Relaxed surfaces of BiAlO3 (I4/m)

Miller indices refer to the conventional cell with roughly a = 12.0 Å, c = 3.6 Å. A slab's termination, or an adsorbate's site, needn't be the most stable one. Unless it was free, the lattice is the bulk crystal's, which may come from another functional.

A (110) slab with Bi4O6 beyond the crystal's formula (Al4Bi8O18), relaxed in r2SCAN:
30
Lattice="3.621 0 0 1.8105 8.3734 0 0 0 28.1246" pbc="T T F"
Bi 3.38 7.815 7.169
O 3.38 0.22 8.012
O 3.38 6.207 8.385
O 1.569 3.767 8.951
Bi 1.569 5.624 9.841
Bi 3.38 2.619 10.01
O 3.38 4.577 10.904
O 1.569 2.326 11.4
O 3.38 6.829 12.227
Bi 5.19 8.164 12.518
Al 3.38 5.042 12.765
O 1.569 4.875 12.965
Al 1.569 2.831 13.171
O 3.38 3.1 13.372
O 1.569 1.003 13.665
O 5.19 7.371 14.459
O 3.38 5.274 14.752
Al 1.569 5.542 14.953
O 1.569 3.498 15.16
Al 3.38 3.331 15.36
Bi 1.569 0.209 15.607
O 3.38 1.545 15.897
O 1.569 6.048 16.724
O 3.38 3.797 17.22
Bi 3.38 5.754 18.115
Bi 1.569 2.75 18.283
O 1.569 4.607 19.173
O 3.38 2.166 19.74
O 3.38 8.153 20.113
Bi 3.38 0.558 20.955

A (110) slab with Bi4O6 beyond the crystal's formula (Al8Bi12O30), relaxed in r2SCAN:
50
Lattice="7.2419 0 0 1.8105 8.3734 0 0 0 25.9187" pbc="T T F"
O 1.815 6.161 7.454
O 3.669 3.743 7.831
O 7.198 3.743 7.828
Bi 3.476 5.639 8.597
Bi 7.391 5.642 8.59
Bi 1.809 2.57 8.935
Bi 5.436 2.697 8.908
O 5.434 4.534 9.836
O 1.81 4.624 9.758
O 3.526 2.33 10.301
O 7.336 2.337 10.299
O 1.793 6.823 11.089
O 5.447 6.833 11.145
Bi 3.635 8.159 11.424
Bi 7.234 8.151 11.409
Al 5.434 5.031 11.621
Al 1.808 5.055 11.681
O 3.616 4.89 11.866
O 7.246 4.876 11.876
Al 3.617 2.84 12.077
Al 7.246 2.839 12.078
O 1.812 3.109 12.279
O 5.43 3.091 12.251
O 3.601 1 12.561
O 7.261 1.007 12.559
O 3.602 7.366 13.36
O 7.262 7.373 13.358
O 1.809 5.265 13.64
O 5.433 5.282 13.667
Al 3.617 5.535 13.84
Al 7.246 5.533 13.841
O 3.617 3.497 14.043
O 7.247 3.483 14.052
Al 1.813 3.318 14.238
Al 5.429 3.342 14.297
Bi 3.629 0.223 14.509
Bi 7.228 0.214 14.495
O 5.416 1.54 14.774
O 1.828 1.55 14.829
O 3.526 6.036 15.62
O 7.337 6.043 15.618
O 5.429 3.839 16.082
O 1.811 3.75 16.161
Bi 5.427 5.676 17.011
Bi 1.812 5.804 16.984
Bi 3.472 2.732 17.329
Bi 7.387 2.735 17.322
O 3.665 4.631 18.09
O 7.194 4.63 18.088
O 1.806 2.212 18.465

A (110) slab with Bi2O2 beyond the crystal's formula (Al16Bi18O50, net moment 0.4 μB), relaxed in r2SCAN:
84
Lattice="7.2419 0 0 1.8105 8.3734 0 0 0 33.2157" pbc="T T F"
O 7.242 3.717 7.279
Bi 7.249 5.461 8.345
Bi 1.819 2.603 8.477
Bi 5.428 2.621 8.459
O 1.7 4.567 9.272
O 5.546 4.577 9.268
O 7.235 2.293 9.735
O 3.627 2.452 9.772
O 1.769 6.817 10.581
O 5.472 6.82 10.583
Bi 3.617 8.05 10.813
Bi 7.244 8.184 10.881
Al 1.819 5.037 11.111
Al 5.423 5.04 11.109
O 3.621 4.91 11.356
O 7.242 4.897 11.352
Al 7.244 2.833 11.574
Al 3.619 2.856 11.585
O 1.807 3.122 11.711
O 5.435 3.117 11.713
O 3.618 1.013 11.987
O 7.243 1.004 12.002
O 3.618 7.366 12.804
O 7.245 7.38 12.827
O 1.81 5.269 13.137
O 5.432 5.269 13.135
Al 3.621 5.538 13.279
Al 7.241 5.542 13.276
O 3.621 3.478 13.497
O 7.242 3.478 13.499
Al 1.808 3.342 13.768
Al 5.434 3.339 13.767
Bi 3.613 0.239 13.936
Bi 7.243 0.232 13.947
O 1.81 1.548 14.243
O 5.43 1.543 14.242
O 3.622 6.024 15.07
O 7.24 6.018 15.072
O 1.813 3.788 15.604
O 5.429 3.787 15.604
Bi 1.81 5.731 16.382
Bi 5.432 5.732 16.379
Bi 3.622 2.643 16.834
Bi 7.242 2.642 16.837
O 3.618 4.585 17.612
O 7.245 4.586 17.612
O 1.809 2.349 18.146
O 5.433 2.355 18.144
O 3.621 6.825 18.973
O 7.244 6.83 18.974
Bi 1.818 8.135 19.279
Bi 5.43 8.142 19.269
Al 3.624 5.031 19.448
Al 7.24 5.034 19.449
O 1.811 4.896 19.719
O 5.432 4.896 19.717
Al 1.81 2.835 19.936
Al 5.432 2.831 19.94
O 3.622 3.104 20.078
O 7.241 3.104 20.08
O 1.814 1.008 20.412
O 5.428 0.993 20.388
O 1.813 7.36 21.229
O 5.431 7.369 21.214
O 3.625 5.251 21.505
O 7.239 5.257 21.503
Al 1.813 5.517 21.631
Al 5.43 5.54 21.641
O 1.81 3.463 21.859
O 5.432 3.477 21.864
Al 3.612 3.337 22.105
Al 7.251 3.334 22.107
Bi 5.429 0.189 22.335
Bi 1.814 0.323 22.403
O 3.662 1.556 22.635
O 7.202 1.553 22.633
O 1.804 5.921 23.444
O 5.438 6.08 23.481
O 3.732 3.806 23.944
O 7.127 3.797 23.948
Bi 3.613 5.771 24.738
Bi 7.245 5.752 24.757
Bi 5.424 2.912 24.871
O 5.431 4.656 25.937

A (110) slab with Bi4O10 beyond the crystal's formula (Al8Bi12O34), relaxed in r2SCAN:
54
Lattice="7.2419 0 0 1.8105 8.3734 0 0 0 30.402" pbc="T T F"
O 5.438 6.222 9.736
O 7.312 0.659 10.036
O 3.569 3.781 10.055
O 7.245 3.751 10.094
O 1.851 7.922 10.638
Bi 3.78 5.67 10.877
Bi 7.103 5.669 10.87
Bi 5.565 2.591 11.138
Bi 1.912 2.71 11.159
O 5.448 4.624 12.019
O 1.815 4.577 12.07
O 7.191 2.348 12.547
O 3.69 2.354 12.524
O 5.414 6.826 13.335
O 1.821 6.83 13.436
Bi 3.594 8.152 13.647
Bi 7.251 8.163 13.667
Al 1.811 5.033 13.874
Al 5.432 5.055 13.921
O 3.626 4.884 14.123
O 7.238 4.896 14.121
Al 3.624 2.835 14.315
Al 7.24 2.843 14.327
O 1.81 3.104 14.481
O 5.432 3.111 14.506
O 3.644 1.007 14.793
O 7.224 1.003 14.8
O 3.639 7.37 15.602
O 7.219 7.366 15.608
O 1.811 5.269 15.921
O 5.431 5.263 15.896
Al 3.623 5.53 16.075
Al 7.239 5.539 16.087
O 3.625 3.478 16.281
O 7.236 3.489 16.279
Al 1.81 3.34 16.528
Al 5.431 3.318 16.481
Bi 3.612 0.21 16.735
Bi 7.269 0.221 16.755
O 1.8 1.543 16.966
O 5.449 1.548 17.067
O 3.671 6.026 17.855
O 7.173 6.02 17.877
O 1.806 3.797 18.332
O 5.415 3.749 18.383
Bi 1.709 5.663 19.243
Bi 5.298 5.782 19.264
Bi 3.76 2.704 19.532
Bi 7.083 2.703 19.525
O 1.77 0.452 19.764
O 3.617 4.623 20.308
O 7.294 4.592 20.347
O 3.551 7.714 20.366
O 5.425 2.152 20.666

A (110) slab with Bi4O10 beyond the crystal's formula (Al8Bi12O34, net moment 4 μB), relaxed in r2SCAN:
54
Lattice="7.2419 0 0 1.8105 8.3734 0 0 0 30.402" pbc="T T F"
O 0.086 0.243 8.108
O 0.048 0.033 9.296
O 5.435 6.169 9.695
O 7.283 3.733 10.066
O 3.57 3.757 10.067
Bi 3.778 5.65 10.846
Bi 7.107 5.634 10.827
Bi 5.458 2.57 11.178
Bi 1.847 2.698 11.151
O 5.443 4.624 11.999
O 1.804 4.536 12.078
O 3.716 2.345 12.539
O 7.151 2.325 12.544
O 5.414 6.823 13.333
O 1.824 6.834 13.386
Bi 3.61 8.153 13.65
Bi 7.253 8.158 13.665
Al 1.811 5.031 13.863
Al 5.431 5.056 13.923
O 3.625 4.877 14.114
O 7.237 4.891 14.114
Al 3.625 2.84 14.321
Al 7.238 2.839 14.32
O 1.808 3.092 14.493
O 5.434 3.109 14.52
O 3.639 1.008 14.799
O 7.224 1 14.804
O 3.639 7.373 15.598
O 7.224 7.366 15.603
O 1.813 5.281 15.909
O 5.429 5.265 15.882
Al 3.625 5.534 16.082
Al 7.238 5.533 16.081
O 3.625 3.483 16.288
O 7.237 3.497 16.288
Al 1.81 3.342 16.539
Al 5.432 3.318 16.479
Bi 3.609 0.215 16.737
Bi 7.253 0.221 16.752
O 1.796 1.54 17.016
O 5.449 1.55 17.069
O 3.712 6.049 17.858
O 7.147 6.028 17.863
O 1.817 3.837 18.323
O 5.42 3.75 18.402
Bi 5.405 5.803 19.224
Bi 1.774 5.675 19.251
Bi 3.756 2.739 19.575
Bi 7.084 2.724 19.556
O 3.58 4.64 20.336
O 7.293 4.617 20.335
O 5.428 2.204 20.707
O 3.573 8.341 21.106
O 3.535 8.131 22.294
